Relaxed structures from a DFT study of an adlayer of AlF on Mo(111)

They can include metastable forms and reference structures, such as a clean host or a free molecule. Learned potentials proposed many of the starting structures, and made any amorphous part.

A slab (Al14F14Mo84), relaxed in rev-vdW-DF2 with the first 42 atoms held:
112
Lattice="11.7814 0 0 -5.8907 10.203 0 0 0 27.5" pbc="T T F"
Mo 9.257 0.486 6
Mo 1.683 1.943 6
Mo 5.891 3.401 6
Mo -1.683 4.859 6
Mo 2.525 6.316 6
Mo 6.732 7.774 6
Mo -0.841 9.231 6
Mo 6.732 0.972 6.909
Mo -0.841 2.429 6.909
Mo 3.366 3.887 6.909
Mo 7.574 5.344 6.909
Mo 0 6.802 6.909
Mo 4.208 8.26 6.909
Mo -3.366 9.717 6.909
Mo 0 0 7.818
Mo 4.208 1.458 7.818
Mo 8.415 2.915 7.818
Mo 0.842 4.373 7.818
Mo 5.049 5.83 7.818
Mo -2.525 7.288 7.818
Mo 1.683 8.745 7.818
Mo 9.257 0.486 8.727
Mo 1.683 1.943 8.727
Mo 5.891 3.401 8.727
Mo -1.683 4.859 8.727
Mo 2.525 6.316 8.727
Mo 6.732 7.774 8.727
Mo -0.841 9.231 8.727
Mo 6.732 0.972 9.636
Mo -0.841 2.429 9.636
Mo 3.366 3.887 9.636
Mo 7.574 5.344 9.636
Mo 0 6.802 9.636
Mo 4.208 8.26 9.636
Mo -3.366 9.717 9.636
Mo 0 0 10.545
Mo 4.208 1.458 10.545
Mo 8.415 2.915 10.545
Mo 0.842 4.373 10.545
Mo 5.049 5.83 10.545
Mo -2.525 7.288 10.545
Mo 1.683 8.745 10.545
Mo 9.253 0.49 11.474
Mo 1.679 1.946 11.46
Mo 5.891 3.393 11.472
Mo -1.686 4.864 11.467
Mo 2.532 6.317 11.462
Mo 6.734 7.77 11.453
Mo -0.828 9.234 11.474
Mo 6.734 0.97 12.383
Mo -0.857 2.435 12.376
Mo 3.365 3.87 12.37
Mo 7.569 5.337 12.366
Mo 0.019 6.796 12.371
Mo 4.202 8.258 12.386
Mo -3.365 9.715 12.355
Mo 11.756 0.013 13.309
Mo 4.206 1.448 13.319
Mo 8.4 2.914 13.322
Mo 0.835 4.368 13.302
Mo 5.048 5.792 13.319
Mo -2.494 7.306 13.321
Mo 1.692 8.757 13.342
Mo 9.212 0.532 14.124
Mo 1.637 1.957 14.079
Mo 5.909 3.367 14.129
Mo -1.671 4.853 14.098
Mo 2.533 6.266 14.082
Mo 6.726 7.78 14.067
Mo -0.811 9.243 14.138
Mo 7.619 5.423 15.114
Mo -0.894 2.433 15.249
Mo 0.044 6.843 15.209
Mo 4.234 8.192 15.166
Mo -3.416 9.696 15.215
Mo 3.376 3.854 15.274
Mo 6.721 0.959 15.357
Mo 4.121 1.402 15.777
Mo -2.473 7.375 15.807
Mo 5.778 10.164 15.787
Mo 5.149 5.762 15.851
Mo 1.78 8.728 15.886
Mo 0.825 4.371 16.03
Mo 8.335 3.032 16.077
Al 1.545 1.923 16.732
Al -1.701 4.815 16.735
Al 2.577 6.292 16.738
Al 6.748 7.76 16.781
Al 9.129 0.641 16.858
Al 5.765 3.105 16.939
Al -0.701 9.325 17.046
Al 7.337 5.078 17.726
Al 4.119 8.414 17.744
Al -3.455 9.764 17.82
Al -0.03 6.635 17.88
Al 3.321 3.948 17.958
F -1.753 6.033 18.239
F 1.674 1.049 18.484
F 3.245 5.689 18.47
F -4.447 8.463 18.517
Al 0.526 3.976 18.563
F 0 8.256 18.577
F -1.878 9.787 18.596
F 9.415 0.935 18.714
Al 9.188 2.72 18.663
F 4.815 3.281 18.667
F -0.849 3.141 19.323
F 2.115 3.542 19.33
F 7.334 5.739 19.25
F 0.456 5.624 19.354
F 4.295 8.307 19.39
F 8.293 3.113 20.007

A slab (Al14F14Mo84), relaxed in rev-vdW-DF2 with the first 42 atoms held:
112
Lattice="11.7814 0 0 -5.8907 10.203 0 0 0 27.5" pbc="T T F"
Mo 9.257 0.486 6
Mo 1.683 1.943 6
Mo 5.891 3.401 6
Mo -1.683 4.859 6
Mo 2.525 6.316 6
Mo 6.732 7.774 6
Mo -0.841 9.231 6
Mo 6.732 0.972 6.909
Mo -0.841 2.429 6.909
Mo 3.366 3.887 6.909
Mo 7.574 5.344 6.909
Mo 0 6.802 6.909
Mo 4.208 8.26 6.909
Mo -3.366 9.717 6.909
Mo 0 0 7.818
Mo 4.208 1.458 7.818
Mo 8.415 2.915 7.818
Mo 0.842 4.373 7.818
Mo 5.049 5.83 7.818
Mo -2.525 7.288 7.818
Mo 1.683 8.745 7.818
Mo 9.257 0.486 8.727
Mo 1.683 1.943 8.727
Mo 5.891 3.401 8.727
Mo -1.683 4.859 8.727
Mo 2.525 6.316 8.727
Mo 6.732 7.774 8.727
Mo -0.841 9.231 8.727
Mo 6.732 0.972 9.636
Mo -0.841 2.429 9.636
Mo 3.366 3.887 9.636
Mo 7.574 5.344 9.636
Mo 0 6.802 9.636
Mo 4.208 8.26 9.636
Mo -3.366 9.717 9.636
Mo 0 0 10.545
Mo 4.208 1.458 10.545
Mo 8.415 2.915 10.545
Mo 0.842 4.373 10.545
Mo 5.049 5.83 10.545
Mo -2.525 7.288 10.545
Mo 1.683 8.745 10.545
Mo 9.266 0.49 11.468
Mo 1.67 1.938 11.472
Mo 5.892 3.405 11.458
Mo -1.679 4.859 11.473
Mo 2.523 6.319 11.467
Mo 6.734 7.767 11.474
Mo -0.837 9.227 11.458
Mo 6.735 0.972 12.35
Mo -0.832 2.428 12.383
Mo 3.35 3.889 12.357
Mo 7.583 5.336 12.388
Mo -0.007 6.8 12.376
Mo 4.196 8.268 12.375
Mo -3.369 9.699 12.372
Mo 4.178 1.431 13.27
Mo 8.424 2.918 13.287
Mo 0.832 4.383 13.316
Mo 5.048 5.835 13.308
Mo -2.518 7.292 13.312
Mo 1.686 8.75 13.296
Mo 5.893 10.189 13.34
Mo 9.272 0.538 14.137
Mo 1.706 1.901 14.13
Mo 5.897 3.387 14.097
Mo -1.667 4.842 14.134
Mo 2.499 6.349 14.127
Mo 6.731 7.759 14.106
Mo -0.887 9.239 14.092
Mo 6.695 0.993 15.006
Mo 3.351 3.864 15.028
Mo -0.786 2.434 15.181
Mo 7.573 5.34 15.173
Mo 4.184 8.242 15.206
Mo 0.049 6.838 15.25
Mo -3.378 9.698 15.31
Mo 1.692 8.889 15.812
Mo 0.968 4.366 15.925
Mo 4.864 5.832 15.86
Mo -5.848 10.131 15.911
Mo 8.41 2.904 16.046
Mo -2.511 7.239 15.982
Mo 4.21 1.497 16.079
Al 5.945 3.436 16.725
Al -1.703 4.781 16.744
Al 6.674 7.673 16.728
Al -0.848 9.261 16.748
Al 9.347 0.501 16.853
Al 1.617 1.992 16.857
Al 2.383 6.557 16.958
Al 6.928 1.053 17.593
Al 3.297 4.023 17.671
F 10.715 0.147 17.896
F 5.223 4.588 18.018
Al -3.377 9.85 18.047
Al -0.37 6.862 18.122
F -0.501 4.947 18.173
F 6.627 6.987 18.429
F 1.382 1.027 18.488
Al 8.442 3.48 18.538
F -0.391 8.7 18.481
Al 4.421 1.655 18.624
Al -3.274 6.799 18.551
F 1.344 6.749 18.658
F 6.093 1.323 19.261
F 3.646 3.135 19.33
F 8.174 5.156 19.28
F -3.512 8.51 19.272
F 3.578 0.392 19.49
F -1.638 6.765 19.457
F 8.616 2.629 19.964

A slab (Al15F15Mo84), relaxed in rev-vdW-DF2 with the first 42 atoms held:
114
Lattice="11.7814 0 0 -5.8907 10.203 0 0 0 27.5" pbc="T T F"
Mo 9.257 0.486 6
Mo 1.683 1.943 6
Mo 5.891 3.401 6
Mo -1.683 4.859 6
Mo 2.525 6.316 6
Mo 6.732 7.774 6
Mo -0.841 9.231 6
Mo 6.732 0.972 6.909
Mo -0.841 2.429 6.909
Mo 3.366 3.887 6.909
Mo 7.574 5.344 6.909
Mo 0 6.802 6.909
Mo 4.208 8.26 6.909
Mo -3.366 9.717 6.909
Mo 0 0 7.818
Mo 4.208 1.458 7.818
Mo 8.415 2.915 7.818
Mo 0.842 4.373 7.818
Mo 5.049 5.83 7.818
Mo -2.525 7.288 7.818
Mo 1.683 8.745 7.818
Mo 9.257 0.486 8.727
Mo 1.683 1.943 8.727
Mo 5.891 3.401 8.727
Mo -1.683 4.859 8.727
Mo 2.525 6.316 8.727
Mo 6.732 7.774 8.727
Mo -0.841 9.231 8.727
Mo 6.732 0.972 9.636
Mo -0.841 2.429 9.636
Mo 3.366 3.887 9.636
Mo 7.574 5.344 9.636
Mo 0 6.802 9.636
Mo 4.208 8.26 9.636
Mo -3.366 9.717 9.636
Mo 0 0 10.545
Mo 4.208 1.458 10.545
Mo 8.415 2.915 10.545
Mo 0.842 4.373 10.545
Mo 5.049 5.83 10.545
Mo -2.525 7.288 10.545
Mo 1.683 8.745 10.545
Mo 9.265 0.487 11.47
Mo 1.674 1.935 11.468
Mo 5.891 3.403 11.459
Mo -1.676 4.864 11.473
Mo 2.524 6.321 11.464
Mo 6.736 7.769 11.467
Mo -0.837 9.226 11.464
Mo 6.739 0.973 12.354
Mo -0.83 2.434 12.377
Mo 3.349 3.889 12.357
Mo 7.583 5.332 12.387
Mo -0.003 6.804 12.378
Mo 4.201 8.258 12.384
Mo -3.369 9.698 12.375
Mo 4.184 1.432 13.27
Mo 8.428 2.926 13.289
Mo 0.826 4.381 13.315
Mo 5.042 5.836 13.309
Mo -2.519 7.279 13.323
Mo 1.689 8.75 13.315
Mo 5.898 10.186 13.334
Mo 9.264 0.527 14.105
Mo 1.715 1.91 14.121
Mo 5.881 3.373 14.089
Mo -1.678 4.849 14.131
Mo 2.497 6.359 14.106
Mo 6.735 7.727 14.09
Mo -0.872 9.251 14.099
Mo 6.685 1.002 15.032
Mo 3.357 3.853 15.015
Mo -0.796 2.428 15.229
Mo 7.531 5.33 15.233
Mo 0.044 6.846 15.254
Mo 4.191 8.265 15.281
Mo -3.347 9.683 15.298
Mo 4.882 5.785 15.837
Mo 5.931 10.124 15.804
Mo 0.948 4.389 15.9
Mo 1.742 8.906 15.857
Mo 8.375 2.929 16.001
Mo -2.501 7.255 15.982
Mo 4.173 1.487 16.091
Al 6.684 7.672 16.73
Al -0.812 9.277 16.743
Al 1.518 2.001 16.848
Al 5.878 3.517 16.782
Al -1.747 4.756 16.775
Al 9.544 0.789 16.904
Al 2.302 6.51 16.929
Al 6.983 1.055 17.575
Al 3.203 4.052 17.618
Al 4.06 8.515 17.902
Al -0.37 6.868 18.133
Al -3.281 10.006 18.059
F -0.604 4.964 18.214
F 1.294 1.004 18.471
F 6.727 7.082 18.481
F -0.326 8.732 18.451
F 9.891 0.015 18.569
Al 4.496 1.789 18.642
Al 8.095 3.669 18.576
Al -3.2 6.928 18.602
F 6.275 3.866 18.677
F 1.319 6.688 18.665
F 6.138 1.244 19.219
F 3.722 3.319 19.273
F 4.038 7.613 19.306
F -3.401 8.655 19.259
F 8.308 5.312 19.359
F 3.565 0.615 19.545
F -1.571 6.889 19.503
F 8.558 2.668 19.835

A slab (Al15F15Mo84), relaxed in rev-vdW-DF2 with the first 42 atoms held:
114
Lattice="11.7814 0 0 -5.8907 10.203 0 0 0 27.5" pbc="T T F"
Mo 9.257 0.486 6
Mo 1.683 1.943 6
Mo 5.891 3.401 6
Mo -1.683 4.859 6
Mo 2.525 6.316 6
Mo 6.732 7.774 6
Mo -0.841 9.231 6
Mo 6.732 0.972 6.909
Mo -0.841 2.429 6.909
Mo 3.366 3.887 6.909
Mo 7.574 5.344 6.909
Mo 0 6.802 6.909
Mo 4.208 8.26 6.909
Mo -3.366 9.717 6.909
Mo 0 0 7.818
Mo 4.208 1.458 7.818
Mo 8.415 2.915 7.818
Mo 0.842 4.373 7.818
Mo 5.049 5.83 7.818
Mo -2.525 7.288 7.818
Mo 1.683 8.745 7.818
Mo 9.257 0.486 8.727
Mo 1.683 1.943 8.727
Mo 5.891 3.401 8.727
Mo -1.683 4.859 8.727
Mo 2.525 6.316 8.727
Mo 6.732 7.774 8.727
Mo -0.841 9.231 8.727
Mo 6.732 0.972 9.636
Mo -0.841 2.429 9.636
Mo 3.366 3.887 9.636
Mo 7.574 5.344 9.636
Mo 0 6.802 9.636
Mo 4.208 8.26 9.636
Mo -3.366 9.717 9.636
Mo 0 0 10.545
Mo 4.208 1.458 10.545
Mo 8.415 2.915 10.545
Mo 0.842 4.373 10.545
Mo 5.049 5.83 10.545
Mo -2.525 7.288 10.545
Mo 1.683 8.745 10.545
Mo 9.265 0.497 11.466
Mo 1.677 1.94 11.471
Mo 5.893 3.402 11.456
Mo -1.681 4.857 11.478
Mo 2.521 6.311 11.466
Mo 6.735 7.766 11.47
Mo -0.839 9.229 11.459
Mo 6.741 0.968 12.348
Mo -0.825 2.436 12.388
Mo 3.356 3.891 12.359
Mo 7.581 5.33 12.397
Mo -0.012 6.797 12.377
Mo 4.197 8.26 12.373
Mo -3.37 9.705 12.369
Mo 4.189 1.435 13.283
Mo 8.435 2.928 13.319
Mo 0.819 4.374 13.33
Mo 5.045 5.835 13.31
Mo -2.531 7.276 13.315
Mo 1.689 8.743 13.281
Mo -5.88 10.196 13.313
Mo 9.271 0.543 14.113
Mo 1.736 1.921 14.142
Mo 5.91 3.369 14.078
Mo -1.681 4.833 14.144
Mo 2.498 6.349 14.104
Mo 6.723 7.738 14.098
Mo -0.899 9.249 14.087
Mo 6.704 0.985 15.012
Mo 3.357 3.849 15.011
Mo 0.033 6.838 15.239
Mo -0.803 2.413 15.298
Mo 7.532 5.358 15.268
Mo 4.195 8.243 15.274
Mo -3.344 9.705 15.286
Mo -5.838 10.171 15.739
Mo 1.673 8.868 15.771
Mo 0.966 4.391 15.917
Mo 4.918 5.782 15.864
Mo -2.549 7.273 15.958
Mo 4.205 1.471 16.183
Mo 8.462 2.88 16.177
Al 5.881 3.451 16.634
Al -0.838 9.239 16.729
Al -1.753 4.868 16.758
Al 6.604 7.753 16.786
Al 9.442 0.219 16.871
Al 1.534 1.976 16.911
Al 2.435 6.585 16.93
Al 6.979 0.994 17.524
Al 3.251 4.118 17.592
F -0.513 5.067 18.141
Al -0.285 6.923 18.116
Al 3.102 0.236 18.33
Al 10.042 2.348 18.404
F -0.294 8.746 18.473
F 1.542 1.038 18.591
Al 7.754 3.906 18.569
Al -3.166 7.179 18.572
F 6.795 7.575 18.616
F 9.845 0.564 18.689
F 1.42 6.777 18.655
Al 4.954 2.282 18.938
F 6.414 1.096 19.23
F -0.313 2.707 19.197
F 3.698 3.61 19.292
F 8.048 5.528 19.289
F -3.02 8.932 19.271
F -1.57 6.87 19.463
F 6.222 3.531 19.561
F 8.863 3.009 19.685
F 3.929 1.08 19.796

A slab (Al15F15Mo84), relaxed in rev-vdW-DF2 with the first 42 atoms held:
114
Lattice="11.7814 0 0 -5.8907 10.203 0 0 0 27.5" pbc="T T F"
Mo 9.257 0.486 6
Mo 1.683 1.943 6
Mo 5.891 3.401 6
Mo -1.683 4.859 6
Mo 2.525 6.316 6
Mo 6.732 7.774 6
Mo -0.841 9.231 6
Mo 6.732 0.972 6.909
Mo -0.841 2.429 6.909
Mo 3.366 3.887 6.909
Mo 7.574 5.344 6.909
Mo 0 6.802 6.909
Mo 4.208 8.26 6.909
Mo -3.366 9.717 6.909
Mo 0 0 7.818
Mo 4.208 1.458 7.818
Mo 8.415 2.915 7.818
Mo 0.842 4.373 7.818
Mo 5.049 5.83 7.818
Mo -2.525 7.288 7.818
Mo 1.683 8.745 7.818
Mo 9.257 0.486 8.727
Mo 1.683 1.943 8.727
Mo 5.891 3.401 8.727
Mo -1.683 4.859 8.727
Mo 2.525 6.316 8.727
Mo 6.732 7.774 8.727
Mo -0.841 9.231 8.727
Mo 6.732 0.972 9.636
Mo -0.841 2.429 9.636
Mo 3.366 3.887 9.636
Mo 7.574 5.344 9.636
Mo 0 6.802 9.636
Mo 4.208 8.26 9.636
Mo -3.366 9.717 9.636
Mo 0 0 10.545
Mo 4.208 1.458 10.545
Mo 8.415 2.915 10.545
Mo 0.842 4.373 10.545
Mo 5.049 5.83 10.545
Mo -2.525 7.288 10.545
Mo 1.683 8.745 10.545
Mo 9.265 0.49 11.472
Mo 1.672 1.94 11.464
Mo 5.9 3.408 11.463
Mo -1.68 4.852 11.473
Mo 2.518 6.319 11.467
Mo 6.735 7.769 11.473
Mo -0.838 9.228 11.456
Mo 6.742 0.973 12.361
Mo -0.831 2.429 12.379
Mo 3.354 3.896 12.356
Mo 7.583 5.331 12.393
Mo -0.013 6.8 12.373
Mo 4.202 8.261 12.381
Mo -3.382 9.709 12.371
Mo 4.202 1.455 13.252
Mo 8.439 2.908 13.317
Mo 0.817 4.378 13.33
Mo 5.046 5.837 13.31
Mo -2.521 7.277 13.302
Mo 1.689 8.75 13.303
Mo 5.884 10.191 13.344
Mo 9.279 0.525 14.132
Mo 1.715 1.941 14.098
Mo 5.913 3.378 14.107
Mo -1.68 4.839 14.135
Mo 2.502 6.351 14.114
Mo 6.733 7.745 14.101
Mo -0.892 9.246 14.081
Mo 3.349 3.881 15.042
Mo 6.707 0.982 15.057
Mo -3.346 9.721 15.145
Mo 7.566 5.331 15.189
Mo 0.029 6.848 15.236
Mo -0.793 2.396 15.302
Mo 4.195 8.247 15.288
Mo 1.652 8.853 15.803
Mo 0.936 4.4 15.904
Mo 4.871 5.816 15.852
Mo -5.78 10.154 15.878
Mo 4.207 1.519 16.019
Mo -2.541 7.285 15.986
Mo 8.45 2.867 16.15
Al 5.972 3.432 16.741
Al -1.776 4.873 16.73
Al -0.888 9.291 16.736
Al 1.656 1.973 16.808
Al 6.586 7.665 16.769
Al 9.332 0.267 16.871
Al 2.419 6.554 16.944
Al 6.867 1.096 17.679
Al 3.357 4.058 17.67
Al -3.47 9.552 17.855
Al -0.872 2.154 17.994
F 5.223 4.537 18.062
F -0.422 4.976 18.059
Al -0.29 6.908 18.077
F 6.665 6.85 18.418
F 10.218 0.545 18.525
F -0.335 8.727 18.452
Al 4.188 1.561 18.555
F 0.782 2.086 18.65
Al -3.219 6.746 18.554
F 1.412 6.76 18.648
Al 8.403 3.469 18.744
F 5.775 1.062 19.232
F 3.029 0.457 19.3
F 3.563 3.103 19.29
F -3.478 8.376 19.319
F -1.677 3.025 19.355
F 8.31 5.171 19.405
F -1.517 6.752 19.409
F 7.516 2.724 19.962

A slab (Al16F16Mo84), relaxed in rev-vdW-DF2 with the first 42 atoms held:
116
Lattice="11.7814 0 0 -5.8907 10.203 0 0 0 27.5" pbc="T T F"
Mo 9.257 0.486 6
Mo 1.683 1.943 6
Mo 5.891 3.401 6
Mo -1.683 4.859 6
Mo 2.525 6.316 6
Mo 6.732 7.774 6
Mo -0.841 9.231 6
Mo 6.732 0.972 6.909
Mo -0.841 2.429 6.909
Mo 3.366 3.887 6.909
Mo 7.574 5.344 6.909
Mo 0 6.802 6.909
Mo 4.208 8.26 6.909
Mo -3.366 9.717 6.909
Mo 0 0 7.818
Mo 4.208 1.458 7.818
Mo 8.415 2.915 7.818
Mo 0.842 4.373 7.818
Mo 5.049 5.83 7.818
Mo -2.525 7.288 7.818
Mo 1.683 8.745 7.818
Mo 9.257 0.486 8.727
Mo 1.683 1.943 8.727
Mo 5.891 3.401 8.727
Mo -1.683 4.859 8.727
Mo 2.525 6.316 8.727
Mo 6.732 7.774 8.727
Mo -0.841 9.231 8.727
Mo 6.732 0.972 9.636
Mo -0.841 2.429 9.636
Mo 3.366 3.887 9.636
Mo 7.574 5.344 9.636
Mo 0 6.802 9.636
Mo 4.208 8.26 9.636
Mo -3.366 9.717 9.636
Mo 0 0 10.545
Mo 4.208 1.458 10.545
Mo 8.415 2.915 10.545
Mo 0.842 4.373 10.545
Mo 5.049 5.83 10.545
Mo -2.525 7.288 10.545
Mo 1.683 8.745 10.545
Mo 9.261 0.491 11.461
Mo 1.676 1.94 11.467
Mo 5.901 3.406 11.472
Mo -1.681 4.856 11.477
Mo 2.524 6.313 11.461
Mo 6.738 7.769 11.466
Mo -0.836 9.228 11.463
Mo 6.735 0.974 12.363
Mo -0.837 2.431 12.386
Mo 3.364 3.886 12.371
Mo 7.583 5.338 12.394
Mo -0.014 6.795 12.372
Mo 4.198 8.253 12.375
Mo -3.362 9.71 12.368
Mo 4.204 1.446 13.282
Mo 8.428 2.922 13.32
Mo 0.824 4.377 13.323
Mo 5.054 5.836 13.311
Mo -2.529 7.282 13.312
Mo 1.681 8.74 13.302
Mo 5.894 10.187 13.318
Mo 9.248 0.523 14.095
Mo 1.728 1.938 14.113
Mo 5.921 3.372 14.122
Mo -1.698 4.849 14.141
Mo 2.498 6.323 14.092
Mo 6.746 7.756 14.089
Mo -0.891 9.246 14.097
Mo 3.363 3.882 15.045
Mo 6.726 0.974 15.076
Mo -0.791 2.409 15.214
Mo 7.53 5.337 15.248
Mo 0.03 6.814 15.206
Mo -3.367 9.738 15.24
Mo 4.177 8.252 15.307
Mo 4.947 5.823 15.817
Mo 1.671 8.795 15.785
Mo 5.892 10.174 15.766
Mo 0.897 4.33 15.95
Mo 4.216 1.517 16.095
Mo -2.517 7.33 16.06
Mo 8.454 2.886 16.193
Al -1.821 4.942 16.744
Al 6.739 7.7 16.722
Al 9.321 0.352 16.812
Al 1.623 1.884 16.825
Al 5.889 3.554 16.803
Al -0.828 9.317 16.752
Al 2.384 6.424 16.875
Al 6.923 1.176 17.629
Al 3.165 3.946 17.641
Al -1.122 2.487 17.811
Al -0.222 6.934 18.025
Al 4.327 8.196 18.038
Al -3.249 9.798 18.034
F -0.498 4.945 18.079
F 1.361 0.803 18.439
F -0.131 8.769 18.419
F 6.084 8.042 18.459
F 1.41 6.606 18.585
Al -2.911 6.965 18.578
F 3.864 9.856 18.577
Al 4.428 1.703 18.651
Al 7.93 3.847 18.671
F 6.126 4.044 18.678
F 3.752 7.18 19.244
F 6.093 1.301 19.276
F 3.656 3.219 19.304
F -0.621 2.433 19.39
F 8.107 5.574 19.361
F -3.422 8.491 19.365
F 3.598 0.431 19.514
F -1.341 6.84 19.487
F 8.308 2.982 20.045

A slab (Al16F16Mo84), relaxed in rev-vdW-DF2 with the first 42 atoms held:
116
Lattice="11.7814 0 0 -5.8907 10.203 0 0 0 27.5" pbc="T T F"
Mo 9.257 0.486 6
Mo 1.683 1.943 6
Mo 5.891 3.401 6
Mo -1.683 4.859 6
Mo 2.525 6.316 6
Mo 6.732 7.774 6
Mo -0.841 9.231 6
Mo 6.732 0.972 6.909
Mo -0.841 2.429 6.909
Mo 3.366 3.887 6.909
Mo 7.574 5.344 6.909
Mo 0 6.802 6.909
Mo 4.208 8.26 6.909
Mo -3.366 9.717 6.909
Mo 0 0 7.818
Mo 4.208 1.458 7.818
Mo 8.415 2.915 7.818
Mo 0.842 4.373 7.818
Mo 5.049 5.83 7.818
Mo -2.525 7.288 7.818
Mo 1.683 8.745 7.818
Mo 9.257 0.486 8.727
Mo 1.683 1.943 8.727
Mo 5.891 3.401 8.727
Mo -1.683 4.859 8.727
Mo 2.525 6.316 8.727
Mo 6.732 7.774 8.727
Mo -0.841 9.231 8.727
Mo 6.732 0.972 9.636
Mo -0.841 2.429 9.636
Mo 3.366 3.887 9.636
Mo 7.574 5.344 9.636
Mo 0 6.802 9.636
Mo 4.208 8.26 9.636
Mo -3.366 9.717 9.636
Mo 0 0 10.545
Mo 4.208 1.458 10.545
Mo 8.415 2.915 10.545
Mo 0.842 4.373 10.545
Mo 5.049 5.83 10.545
Mo -2.525 7.288 10.545
Mo 1.683 8.745 10.545
Mo 9.26 0.485 11.464
Mo 1.682 1.94 11.466
Mo 5.894 3.402 11.468
Mo -1.678 4.859 11.464
Mo 2.518 6.322 11.463
Mo 6.738 7.774 11.464
Mo -0.836 9.233 11.47
Mo 6.738 0.974 12.383
Mo -0.835 2.426 12.372
Mo 3.351 3.889 12.37
Mo 7.579 5.334 12.383
Mo -0.009 6.806 12.375
Mo 4.201 8.257 12.379
Mo -3.365 9.709 12.378
Mo 4.215 1.452 13.289
Mo 8.424 2.909 13.299
Mo 0.819 4.373 13.322
Mo 5.036 5.827 13.298
Mo -2.513 7.289 13.308
Mo 1.676 8.752 13.326
Mo -5.878 10.201 13.329
Mo 9.268 0.515 14.093
Mo 1.713 1.923 14.101
Mo 5.889 3.378 14.109
Mo -1.688 4.853 14.097
Mo 2.494 6.337 14.098
Mo 6.75 7.76 14.08
Mo -0.862 9.251 14.126
Mo 3.336 3.881 15.11
Mo 6.731 0.967 15.177
Mo 7.532 5.356 15.166
Mo 0.026 6.843 15.248
Mo 4.222 8.277 15.151
Mo -3.34 9.728 15.175
Mo -0.804 2.381 15.265
Mo 4.873 5.86 15.815
Mo 0.874 4.338 15.86
Mo 1.717 8.781 15.887
Mo -5.821 10.129 15.893
Mo 8.416 2.92 16.029
Mo -2.53 7.295 16.009
Mo 4.224 1.514 16.068
Al 5.955 3.52 16.746
Al -1.79 4.878 16.674
Al 6.653 7.595 16.726
Al 9.239 0.473 16.753
Al 1.667 1.921 16.783
Al -0.852 9.279 16.793
Al 2.24 6.35 16.922
Al 3.442 4.051 17.725
Al 4.037 8.136 17.737
Al 6.749 1.238 17.886
Al -0.827 2.181 17.947
Al -3.511 9.433 17.873
F -0.496 4.907 18.039
Al -0.375 6.85 18.125
F 5.232 4.379 18.277
F 6.672 6.727 18.408
F 10.108 0.651 18.48
Al 8.463 3.439 18.546
F -0.368 8.663 18.516
Al 3.994 1.506 18.595
F 0.796 2.095 18.642
Al -3.265 6.634 18.576
F 1.28 6.591 18.72
F 2.834 0.383 19.306
F -1.701 3.036 19.31
F 3.389 3.059 19.322
F -3.513 8.268 19.345
F 5.506 1.036 19.384
F 7.618 2.123 19.394
F 8.21 4.989 19.424
F 4.184 8.122 19.397
F -1.602 6.627 19.458

A slab (Al16F16Mo84), relaxed in rev-vdW-DF2 with the first 42 atoms held:
116
Lattice="11.7814 0 0 -5.8907 10.203 0 0 0 27.5" pbc="T T F"
Mo 9.257 0.486 6
Mo 1.683 1.943 6
Mo 5.891 3.401 6
Mo -1.683 4.859 6
Mo 2.525 6.316 6
Mo 6.732 7.774 6
Mo -0.841 9.231 6
Mo 6.732 0.972 6.909
Mo -0.841 2.429 6.909
Mo 3.366 3.887 6.909
Mo 7.574 5.344 6.909
Mo 0 6.802 6.909
Mo 4.208 8.26 6.909
Mo -3.366 9.717 6.909
Mo 0 0 7.818
Mo 4.208 1.458 7.818
Mo 8.415 2.915 7.818
Mo 0.842 4.373 7.818
Mo 5.049 5.83 7.818
Mo -2.525 7.288 7.818
Mo 1.683 8.745 7.818
Mo 9.257 0.486 8.727
Mo 1.683 1.943 8.727
Mo 5.891 3.401 8.727
Mo -1.683 4.859 8.727
Mo 2.525 6.316 8.727
Mo 6.732 7.774 8.727
Mo -0.841 9.231 8.727
Mo 6.732 0.972 9.636
Mo -0.841 2.429 9.636
Mo 3.366 3.887 9.636
Mo 7.574 5.344 9.636
Mo 0 6.802 9.636
Mo 4.208 8.26 9.636
Mo -3.366 9.717 9.636
Mo 0 0 10.545
Mo 4.208 1.458 10.545
Mo 8.415 2.915 10.545
Mo 0.842 4.373 10.545
Mo 5.049 5.83 10.545
Mo -2.525 7.288 10.545
Mo 1.683 8.745 10.545
Mo 9.265 0.488 11.46
Mo 1.678 1.938 11.468
Mo 5.897 3.405 11.471
Mo -1.68 4.859 11.475
Mo 2.524 6.315 11.46
Mo 6.736 7.77 11.469
Mo -0.838 9.229 11.462
Mo 6.737 0.981 12.359
Mo -0.831 2.432 12.383
Mo 3.359 3.886 12.367
Mo 7.581 5.337 12.394
Mo -0.012 6.802 12.376
Mo 4.201 8.256 12.383
Mo -3.368 9.705 12.373
Mo 4.205 1.44 13.282
Mo 8.429 2.925 13.308
Mo 0.823 4.378 13.32
Mo 5.046 5.833 13.307
Mo -2.53 7.285 13.319
Mo 1.679 8.74 13.298
Mo 5.899 10.186 13.341
Mo 9.258 0.529 14.073
Mo 1.724 1.916 14.111
Mo 5.912 3.375 14.122
Mo -1.698 4.848 14.126
Mo 2.488 6.335 14.09
Mo 6.729 7.747 14.093
Mo -0.88 9.259 14.09
Mo 3.362 3.866 15.03
Mo 6.731 0.983 15.067
Mo -0.793 2.412 15.221
Mo 7.529 5.344 15.248
Mo 0.01 6.824 15.255
Mo 4.18 8.26 15.274
Mo -3.36 9.724 15.277
Mo 4.886 5.806 15.824
Mo 1.69 8.812 15.789
Mo 5.899 10.151 15.833
Mo 0.895 4.356 15.906
Mo -2.523 7.338 15.995
Mo 4.22 1.52 16.107
Mo 8.437 2.928 16.159
Al 9.285 0.488 16.738
Al 6.673 7.684 16.727
Al -0.815 9.312 16.739
Al 1.632 1.968 16.796
Al 5.897 3.594 16.819
Al -1.814 4.97 16.752
Al 2.269 6.457 16.898
Al 6.862 1.198 17.611
Al 3.188 4.072 17.623
Al -1.083 2.543 17.796
Al 4.085 8.364 17.906
Al -3.251 9.948 18.043
Al -0.348 6.953 18.149
F -0.682 5.062 18.255
F 1.346 0.959 18.421
F -0.232 8.806 18.441
F 6.73 7.073 18.47
F 3.699 10.035 18.518
Al -3.196 6.977 18.621
Al 4.423 1.807 18.667
Al 7.979 3.744 18.691
F 6.182 4.043 18.702
F 1.329 6.697 18.669
F 6.071 1.316 19.272
F 3.654 3.335 19.286
F 4.097 7.482 19.321
F -3.458 8.665 19.302
F -0.657 2.488 19.396
F 8.338 5.376 19.411
F -1.558 7.008 19.507
F 3.557 0.583 19.55
F 8.276 2.755 20.002
